Relaxed structures from a DFT study of the aqueous cleavage of the Si-O bond of Si(NHSiH3)(OSiH3)(OH)-OSiH3 (a cluster model of silicon oxynitride) by acid hydrolysis with H3O⁺; 3 further explicit waters

They can include metastable forms and fragments. Learned potentials proposed many of the starting structures.

The reactants' complex (20 H, 1 N, 7 O and 4 Si atoms, charge +1, singlet), relaxed in B3LYP-D4 in a continuum of water:
32
pbc="F F F"
O 0.815 0.48 1.687
Si 1.124 0.223 0.134
N -0.06 -0.981 -0.518
Si 0.495 -2.147 -1.811
O 0.958 1.512 -0.811
Si 0.513 3.07 -1.137
O 2.554 -0.48 -0.055
Si 4.162 -0.497 -0.445
O -2.411 0.287 -1.271
O -1.368 -2.29 1.63
O -1.37 1.749 2.347
O -3.079 -0.135 1.36
H -0.011 0.996 1.957
H -0.46 -1.533 0.282
H -0.733 -2.764 -2.348
H 1.206 -1.342 -2.821
H 1.371 -3.129 -1.149
H 1.447 3.609 -2.149
H 0.575 3.871 0.107
H -0.871 3.065 -1.667
H 4.414 -1.704 -1.261
H 4.952 -0.545 0.806
H 4.49 0.726 -1.214
H -2.337 1.235 -1.46
H -2.796 0.23 -0.364
H -0.889 -2.34 2.473
H -1.693 -3.19 1.467
H -0.905 -0.45 -0.88
H -1.474 2.573 1.846
H -2.078 1.145 2.012
H -3.966 -0.276 1.724
H -2.575 -0.967 1.528

The products' complex (20 H, 1 N, 7 O and 4 Si atoms, charge +1, singlet), relaxed in B3LYP-D4 in a continuum of water:
32
pbc="F F F"
O -0.732 1.352 -0.972
Si -1.002 0.06 -0.042
N 0.351 -1.121 -0.334
Si 0.662 -2.419 0.916
O -0.904 0.345 1.535
Si -1.391 0.799 3.048
O 1.508 2.523 -0.105
Si 1.552 3.33 1.348
O -0.249 -2.32 -2.772
O -2.885 -1.405 -2.93
O 2.882 0.244 -0.466
O -2.387 -0.67 -0.402
H 0.071 1.897 -0.749
H 1.252 -0.6 -0.461
H 1.513 -3.425 0.253
H -0.655 -2.961 1.297
H 1.348 -1.758 2.04
H -2.684 0.147 3.355
H -0.352 0.359 4.004
H -1.538 2.271 3.088
H 2.796 4.131 1.467
H 1.483 2.373 2.48
H 0.369 4.219 1.357
H -1.167 -2.023 -2.965
H 3.49 -0.007 0.249
H -3.111 -0.691 -3.549
H 2.121 1.751 -0.24
H 0.178 -1.58 -1.274
H 3.4 0.16 -1.283
H -2.622 -0.912 -1.338
H 0.286 -1.995 -3.512
H -3.581 -2.072 -3.044

An intermediate (20 H, 1 N, 7 O and 4 Si atoms, charge +1, singlet), relaxed in B3LYP-D4 in a continuum of water:
32
pbc="F F F"
O 1.65 -0.361 -1.996
Si 0.789 -0.009 -0.631
N 2.135 1.371 -0.259
Si 1.664 2.649 0.935
O 1.094 -0.714 0.824
Si 1.812 -2.018 1.533
O -0.358 1.159 -0.623
Si -1.916 1.675 -0.693
O -1.255 -0.19 2.678
O -2.036 -2.053 0.847
O -1.704 -1.111 -3.301
O -0.419 -1.361 -1.033
H 1.359 -1.119 -2.524
H 3.004 0.907 0.032
H 0.917 3.684 0.198
H 2.918 3.202 1.493
H 0.856 2.018 1.993
H 1.334 -3.273 0.907
H 1.452 -1.996 2.967
H 3.284 -1.919 1.378
H -2.153 2.574 0.461
H -2.117 2.42 -1.958
H -2.854 0.531 -0.634
H -0.404 0.018 2.255
H -1.381 -0.346 -3.805
H -1.815 -2.922 1.215
H -1.841 -1.402 1.569
H 2.373 1.82 -1.153
H -2.652 -0.942 -3.175
H -0.935 -1.281 -1.897
H -1.739 0.65 2.694
H -1.062 -1.662 -0.297

An intermediate (20 H, 1 N, 7 O and 4 Si atoms, charge +1, singlet), relaxed in B3LYP-D4 in a continuum of water:
32
pbc="F F F"
O -0.55 0.758 0.913
Si -0.194 0.439 -0.698
N 1.418 -0.521 0.037
Si 2.773 0.539 0.579
O 0.926 1.39 -1.479
Si 0.779 2.736 -2.423
O -1.537 1.258 -1.362
Si -3.073 1.786 -1.307
O -0.484 -3.399 0.015
O -0.601 -1.063 -1.334
O -0.106 -0.687 3.132
O 0.075 -3.077 2.437
H -1.313 1.333 1.072
H 1.757 -1.132 -0.715
H 3.651 0.782 -0.58
H 3.51 -0.203 1.628
H 2.226 1.786 1.141
H 2.159 3.177 -2.737
H 0.075 3.826 -1.705
H 0.069 2.436 -3.689
H -3.217 2.981 -2.174
H -3.445 2.157 0.087
H -4.015 0.737 -1.778
H -0.521 -2.55 -0.5
H 0.193 -3.942 -0.421
H 1.132 -1.166 0.782
H -1.411 -1.054 -1.866
H 0.001 -2.059 2.726
H -0.27 -0.115 2.334
H 0.725 -0.37 3.52
H -0.572 -3.589 2.955
H -0.159 -3.193 1.414

An intermediate (20 H, 1 N, 7 O and 4 Si atoms, charge +1, singlet), relaxed in B3LYP-D4 in a continuum of water:
32
pbc="F F F"
O -1.493 0.239 -0.63
Si 0.11 0.256 -0.282
N 0.381 2.057 -1.004
Si -0.133 3.443 0.047
O 0.603 0.799 1.193
Si 0.485 0.483 2.805
O -0.203 -1.489 0.433
Si -1.69 -2.308 0.438
O 1.814 -2.842 1.071
O 1.255 -0.297 -1.315
O 2.219 -2.882 -1.615
O -2.542 2.399 -1.846
H -1.926 1.001 -1.088
H 1.387 2.14 -1.198
H -1.342 3.048 0.79
H -0.397 4.597 -0.836
H 0.998 3.729 0.949
H -0.898 0.08 3.153
H 1.425 -0.599 3.184
H 0.841 1.726 3.525
H -1.37 -3.602 1.082
H -2.161 -2.537 -0.941
H -2.674 -1.569 1.249
H -3.329 2.759 -1.408
H -2.814 2.246 -2.764
H 2.474 -2.32 1.555
H 1.486 -1.249 -1.379
H -0.065 2.126 -1.926
H 1.678 -3.551 -2.066
H 3.071 -2.887 -2.08
H 2.175 -2.963 0.159
H 0.635 -2.031 0.747
